Relaxed structures from a DFT study of the Σ3 (0001) twin boundary in corundum Al2O3

They can include metastable forms and reference structures, such as a clean host or a free molecule. Learned potentials proposed many of the starting structures, and made any amorphous part.

One form of the boundary (32 Al and 48 O atoms), relaxed in r2SCAN:
80
Lattice="4.7595 0 0 2.3798 4.1218 0 0 0 34.7922" pbc="T T T"
Al 3.57 3.435 0.243
O 5.028 0.687 1.083
O 2.84 1.95 1.083
O 5.22 3.546 1.083
Al 1.19 2.061 1.926
Al 3.57 0.687 2.406
O 1.92 0.799 3.249
O 4.491 2.06 3.249
O 6.678 3.324 3.249
Al 3.57 3.435 4.092
Al 1.19 2.061 4.578
O 0.46 0.571 5.409
O 2.845 2.174 5.409
O 5.024 3.438 5.409
Al 3.57 0.687 6.198
Al 3.57 3.435 6.771
O 2.08 0.715 7.591
O 4.339 1.963 7.591
O 6.67 3.505 7.591
Al 3.57 0.687 8.698
Al 1.19 2.061 8.698
O 5.059 0.715 9.805
O 2.801 1.963 9.805
O 5.229 3.505 9.805
Al 3.57 3.435 10.625
Al 3.57 0.687 11.198
O 1.92 0.571 11.987
O 4.294 2.174 11.987
O 2.116 3.438 11.987
Al 1.19 2.061 12.818
Al 3.57 3.435 13.305
O 5.22 0.799 14.147
O 2.648 2.06 14.147
O 5.221 3.324 14.147
Al 3.57 0.687 14.99
Al 1.19 2.061 15.47
O 2.111 0.687 16.313
O 4.299 1.95 16.313
O 6.678 3.546 16.313
Al 3.57 3.435 17.154
Al 3.57 0.687 17.639
O 0.461 0.576 18.479
O 2.84 2.172 18.479
O 5.028 3.435 18.479
Al 1.19 2.061 19.322
Al 3.57 3.435 19.802
O 1.918 0.798 20.645
O 4.491 2.062 20.645
O 1.92 3.323 20.645
Al 3.57 0.687 21.488
Al 1.19 2.061 21.974
O 5.024 0.684 22.805
O 2.845 1.948 22.805
O 5.22 3.551 22.805
Al 3.57 3.435 23.594
Al 3.57 0.687 24.167
O 1.91 0.617 24.987
O 4.339 2.159 24.987
O 2.08 3.407 24.987
Al 1.19 2.061 26.094
Al 3.57 3.435 26.094
O 0.469 0.617 27.201
O 2.801 2.159 27.201
O 5.059 3.407 27.201
Al 3.57 0.687 28.021
Al 3.57 3.435 28.594
O 2.116 0.684 29.383
O 4.294 1.948 29.383
O 6.679 3.551 29.383
Al 1.19 2.061 30.214
Al 3.57 0.687 30.701
O 0.462 0.798 31.543
O 2.648 2.062 31.543
O 5.22 3.323 31.543
Al 3.57 3.435 32.386
Al 1.19 2.061 32.866
O 1.919 0.576 33.709
O 4.299 2.172 33.709
O 2.111 3.435 33.709
Al 3.57 0.687 34.55

One form of the boundary (28 Al and 42 O atoms), relaxed in r2SCAN:
70
Lattice="4.7595 0 0 2.3798 4.1218 0 -0.728 -1.2609 30.5138" pbc="T T T"
Al 5.949 3.435 0.24
O 4.491 0.687 1.084
O 1.918 1.951 1.085
O 4.298 3.546 1.081
Al 3.57 2.062 1.926
Al 1.188 0.688 2.41
O 2.837 0.792 3.248
O 5.019 2.065 3.247
O 2.844 3.319 3.243
Al 5.96 3.429 4.056
Al 3.553 2.051 4.595
O 4.304 0.577 5.408
O 1.888 2.156 5.395
O 4.446 3.44 5.449
Al 1.201 0.676 6.378
Al 5.876 3.437 6.623
O 2.764 0.732 7.628
O 5.358 1.982 7.628
O 2.628 3.558 7.628
Al 4.357 0.806 8.634
Al 2.031 2.113 8.879
O 3.639 2.042 9.808
O 6.048 3.597 9.849
O 1.092 0.778 9.862
Al 4.396 3.51 10.662
Al 4.405 0.737 11.201
O 2.749 0.638 12.009
O 5.117 2.234 12.01
O 2.943 3.491 12.014
Al 2.014 2.119 12.847
Al 4.395 3.49 13.331
O 1.285 0.855 14.172
O 3.473 2.118 14.176
O 6.046 3.381 14.173
Al 4.395 0.744 15.017
Al 2.017 2.117 15.497
O 0.365 -0.52 16.341
O 2.938 0.743 16.338
O 5.126 2.006 16.342
Al 2.016 -0.629 17.183
Al 4.397 0.742 17.666
O 3.468 -0.63 18.5
O 1.295 0.627 18.504
O 3.663 2.223 18.505
Al 2.006 2.124 19.312
Al 2.015 -0.649 19.851
O 0.363 -0.736 20.665
O 2.772 0.819 20.706
O 5.319 2.083 20.652
Al 4.38 0.748 21.635
Al 2.055 2.055 21.88
O 3.783 -0.697 22.885
O 1.053 0.879 22.885
O 3.648 2.129 22.885
Al 0.535 -0.576 23.891
Al 5.21 2.185 24.136
O 1.965 -0.579 25.065
O 4.524 0.705 25.119
O 2.107 2.284 25.106
Al 2.858 0.81 25.919
Al 0.452 -0.568 26.458
O 3.567 -0.458 27.271
O 1.392 0.796 27.267
O 3.574 2.069 27.266
Al 5.223 2.173 28.104
Al 2.841 0.799 28.588
O 2.113 -0.685 29.433
O 4.494 0.91 29.429
O 1.921 2.174 29.43
Al 0.463 -0.574 30.274

The cleaved cell (32 Al and 48 O atoms), relaxed in r2SCAN:
80
Lattice="4.7595 0 0 2.3798 4.1218 0 0 0 47.7922" pbc="T T F"
Al 3.572 3.436 7.478
O 1.999 0.79 7.621
O 4.447 2 7.621
O 6.651 3.397 7.621
Al 3.572 0.688 8.495
Al 1.193 2.062 8.76
O 5.053 0.685 9.767
O 2.835 1.972 9.767
O 5.209 3.53 9.767
Al 3.572 3.436 10.651
Al 3.572 0.688 11.097
O 1.927 0.575 11.95
O 4.297 2.17 11.95
O 2.113 3.442 11.95
Al 1.193 2.062 12.783
Al 3.572 3.436 13.282
O 0.464 0.8 14.115
O 2.65 2.062 14.115
O 5.224 3.324 14.115
Al 3.572 0.688 14.956
Al 1.193 2.062 15.438
O 2.114 0.688 16.28
O 4.301 1.951 16.28
O 6.681 3.548 16.28
Al 3.572 3.436 17.122
Al 3.572 0.688 17.606
O 0.464 0.577 18.447
O 2.843 2.173 18.447
O 5.031 3.436 18.447
Al 1.193 2.062 19.289
Al 3.572 3.436 19.769
O 1.921 0.799 20.613
O 4.494 2.063 20.613
O 1.922 3.324 20.613
Al 3.572 0.688 21.455
Al 1.193 2.062 21.942
O 5.026 0.685 22.773
O 2.848 1.949 22.773
O 5.222 3.553 22.773
Al 3.572 3.436 23.562
Al 3.572 0.688 24.134
O 1.913 0.618 24.955
O 4.341 2.16 24.955
O 2.083 3.408 24.955
Al 1.193 2.062 26.062
Al 3.572 3.436 26.062
O 0.472 0.618 27.169
O 2.803 2.16 27.169
O 5.062 3.408 27.169
Al 3.572 0.688 27.99
Al 3.572 3.436 28.562
O 2.118 0.685 29.351
O 4.297 1.949 29.351
O 6.682 3.553 29.351
Al 1.193 2.062 30.182
Al 3.572 0.688 30.669
O 0.464 0.799 31.511
O 2.651 2.063 31.511
O 5.223 3.325 31.511
Al 3.572 3.436 32.356
Al 1.193 2.062 32.834
O 1.921 0.577 33.677
O 4.301 2.174 33.677
O 2.115 3.436 33.677
Al 3.572 0.688 34.51
Al 3.572 3.436 35.01
O 5.032 0.694 35.842
O 2.838 1.949 35.842
O 5.227 3.544 35.842
Al 1.193 2.062 36.696
Al 3.572 0.688 37.141
O 1.936 0.782 38.025
O 4.472 2.059 38.025
O 6.689 3.346 38.025
Al 3.572 3.436 39.032
Al 1.193 2.062 39.297
O 0.494 0.649 40.171
O 2.766 2.164 40.171
O 5.078 3.374 40.171
Al 3.572 0.688 40.314
